Relaxed point defects in HfTa5C6 (C2/m)

Each is one defect in a periodic cell, named by the atoms that it adds and removes. Nearby atoms may have rearranged, and its site needn't be the most stable one. Unless it was free, the lattice is the bulk crystal's, which may come from another functional.

Hg in place of one Hf atom (C36Hf5HgTa30), relaxed in r2SCAN:
72
Lattice="3.6699 0 -10.3605 10.0776 -4.76 -5.1735 -20.1552 0 10.347" pbc="T T T"
C 1.854 -3.153 -9.047
C 7.336 -3.162 -9.043
C 4.628 -1.671 -8.989
C 1.752 0 -9
Ta 0.016 -3.173 -7.775
Ta 2.764 -1.583 -7.773
Ta 5.528 -3.227 -7.735
Ta -0.036 0 -7.73
C -1.836 -3.156 -6.506
C 3.663 -3.158 -6.486
C 0.912 -1.601 -6.495
C -1.829 0 -6.473
Ta -3.67 -3.185 -5.179
Ta 1.835 -3.161 -5.18
Ta 7.339 -3.185 -5.181
Ta -0.921 -1.595 -5.176
Ta 4.591 -1.595 -5.185
Hf -3.663 0 -5.191
Hf 1.835 0 -5.18
C 0.007 -3.158 -3.874
C 5.506 -3.156 -3.854
C -8.223 -1.607 -3.874
C -2.742 -1.598 -3.87
C 2.757 -1.601 -3.866
C -5.506 0 -3.884
C -0.017 0 -3.875
C -5.449 -3.089 -3.816
Ta -7.313 -3.177 -2.599
Ta -1.858 -3.227 -2.625
Ta 3.654 -3.173 -2.586
Ta -10.061 -1.587 -2.601
Ta 0.906 -1.583 -2.588
Ta -4.549 -1.533 -2.562
Ta -7.312 0 -2.581
Ta -1.823 0 -2.592
C -0.958 -1.671 -1.371
C -9.165 -3.159 -1.321
C -3.666 -3.162 -1.317
C 1.815 -3.153 -1.313
C -11.914 -1.604 -1.333
C -6.415 -1.602 -1.313
C -9.135 0 -1.308
C -3.623 0 -1.271
Ta -10.999 -3.165 -0.002
Ta -5.487 -3.165 -0.012
Ta 0 -3.186 0
Ta -13.747 -1.575 -0.006
Ta -8.243 -1.599 -0.007
Ta -2.738 -1.575 -0.008
Hf -10.988 0 -0.026
Hf -5.497 0 0.012
Hg 0 0 0
C -7.32 -3.159 1.308
C -10.071 -1.602 1.299
C -4.572 -1.604 1.319
C -12.862 0 1.257
C -7.35 0 1.295
Ta -11.936 -1.533 2.548
Ta -9.172 -3.177 2.586
Ta -6.424 -1.587 2.588
Ta -14.662 0 2.578
Ta -9.173 0 2.568
C -11.036 -3.089 3.802
C -13.743 -1.598 3.856
C -8.262 -1.607 3.86
C -16.468 0 3.862
C -10.98 0 3.871
Ta -10.078 -1.574 5.174
Hf -12.822 0 5.178
C -14.656 0 6.459
Ta -16.449 0 7.717
C -18.237 0 8.987

Hg in place of one Ta atom (C36Hf6HgTa29), relaxed in r2SCAN:
72
Lattice="3.6699 0 -10.3605 10.0776 -4.76 -5.1735 -20.1552 0 10.347" pbc="T T T"
C 11.906 -4.757 -14.231
Ta 10.095 -4.752 -12.947
C 8.263 -4.757 -11.663
Ta 6.415 -1.585 -10.37
Ta 9.149 -3.182 -10.347
C 7.33 -3.158 -9.051
C 4.597 -4.665 -8.981
C 1.856 -3.156 -9.042
C 4.594 -1.598 -9.038
Ta 2.761 -4.75 -7.759
Ta 0.015 -3.186 -7.774
Ta 2.767 -1.581 -7.752
Ta 5.535 -3.138 -7.733
C -1.836 -3.16 -6.51
C 3.665 -3.153 -6.483
C 0.915 -1.601 -6.497
Hf -0.921 -4.753 -5.178
Hf 4.591 -4.753 -5.182
Ta -3.653 -3.167 -5.173
Ta 1.835 -3.178 -5.18
Ta 7.323 -3.167 -5.188
Ta -0.916 -1.589 -5.199
Hf -3.692 -0.016 -5.193
C 0.005 -3.153 -3.878
C 5.506 -3.16 -3.851
C -2.77 -1.6 -3.905
C 2.755 -1.601 -3.863
C -0.021 0 -3.891
C -5.432 -3.245 -3.784
C -8.328 -1.613 -3.774
Ta 0.909 -4.75 -2.601
Ta -7.322 -3.181 -2.595
Ta 3.655 -3.186 -2.587
Ta -1.865 -3.138 -2.628
Ta -10.128 -1.58 -2.552
Ta -4.589 -1.577 -2.592
Ta 0.903 -1.581 -2.609
Ta -1.86 -0.062 -2.637
C -0.927 -4.665 -1.38
C -9.17 -3.16 -1.314
C -3.66 -3.158 -1.31
C 1.813 -3.156 -1.318
C -11.939 -1.601 -1.31
C -6.418 -1.603 -1.32
C -0.924 -1.598 -1.322
C -9.143 0 -1.303
C -3.641 -0.002 -1.301
Hf -8.243 -4.757 -0.007
Ta -5.479 -3.182 -0.014
Ta 0 -3.147 0
Ta -8.243 -1.589 -0.007
Ta -2.745 -1.585 0.01
C -4.593 -4.757 1.302
C -7.315 -3.16 1.301
C -10.067 -1.603 1.306
C -4.546 -1.601 1.297
C -12.844 -0.002 1.287
C -7.342 0 1.29
Ta -6.357 -1.58 2.538
Ta -6.425 -4.752 2.586
Ta -9.163 -3.181 2.581
Ta -11.897 -1.577 2.578
Ta -14.626 -0.062 2.623
C -11.053 -3.245 3.77
C -8.157 -1.613 3.76
C -8.236 -4.757 3.871
C -13.715 -1.6 3.892
C -16.464 0 3.877
Hf -10.078 -4.749 5.174
Ta -15.57 -1.589 5.186
Hg -10.078 -1.604 5.174
Hf -12.793 -0.016 5.18

Hg in place of one C atom (C35Hf6HgTa30), relaxed in r2SCAN:
72
Lattice="3.6699 0 -10.3605 10.0776 -4.76 -5.1735 -20.1552 0 10.347" pbc="T T T"
C 8.271 -4.759 -11.654
Hf 6.424 -4.745 -10.382
Ta 9.156 -3.178 -10.359
C 4.571 -4.758 -9.072
C 1.809 -3.103 -9.11
C 4.599 -1.598 -9.058
C 1.782 -0.058 -9.127
C 7.333 -3.152 -9.046
Ta 2.649 -4.532 -7.914
Ta 8.257 -4.74 -7.775
Ta 5.485 -3.187 -7.78
Ta 2.791 -1.584 -7.776
Ta -0.004 -3.166 -7.737
Ta -0.009 -0.03 -7.734
C 0.941 -4.754 -6.458
C 6.431 -4.757 -6.496
C -1.832 -3.156 -6.494
C 3.66 -3.156 -6.49
C 0.92 -1.603 -6.486
Hf -0.929 -4.745 -5.181
Ta -3.661 -3.178 -5.212
Ta 1.841 -3.171 -5.18
Ta -6.416 -1.586 -5.16
Ta -0.917 -1.579 -5.16
Ta 4.553 -1.589 -5.172
Hf 4.68 -4.59 -5.035
C 2.73 -4.752 -3.864
C -5.482 -3.163 -3.886
C 0.02 -3.153 -3.863
C -8.226 -1.604 -3.879
C -2.659 -1.598 -3.932
C 2.753 -1.6 -3.858
C -0.005 -0.001 -3.881
C 5.534 -3.114 -3.816
Ta -7.456 -3.397 -2.772
Ta -4.34 -1.574 -2.763
Ta -4.591 -4.759 -2.599
Ta 0.913 -4.75 -2.569
Ta -1.822 -3.19 -2.598
Ta 3.64 -3.177 -2.559
Ta -10.047 -1.572 -2.599
Ta 0.935 -1.574 -2.611
C -6.392 -4.752 -1.305
C -0.897 -4.758 -1.302
C -9.167 -3.167 -1.31
C -3.667 -3.168 -1.33
C 1.821 -3.148 -1.311
C -11.919 -1.605 -1.308
Hg -6.432 -1.623 -1.325
C -0.919 -1.603 -1.338
Hf -8.226 -4.746 -0.006
Ta 0.016 -3.166 -0.033
Ta -13.745 -1.586 0.021
Ta -2.761 -1.597 0.007
Hf 0.014 -0.013 -0.036
Ta -5.375 -3.364 0.181
Ta -8.456 -1.577 0.204
C -7.318 -3.161 1.332
C -4.581 -1.603 1.318
C -12.848 0 1.287
C -10.149 -1.593 1.359
Ta -9.174 -3.19 2.602
Ta -11.896 -1.581 2.568
Ta -6.406 -1.583 2.58
C -13.76 -1.603 3.846
C -11.001 -3.156 3.858
C -8.256 -1.602 3.862
Ta -12.817 -3.157 5.104
Hf -12.815 -0.02 5.139
C -14.632 -0.064 6.526
Ta -16.503 -0.014 7.784
C -18.3 -0.008 9.05
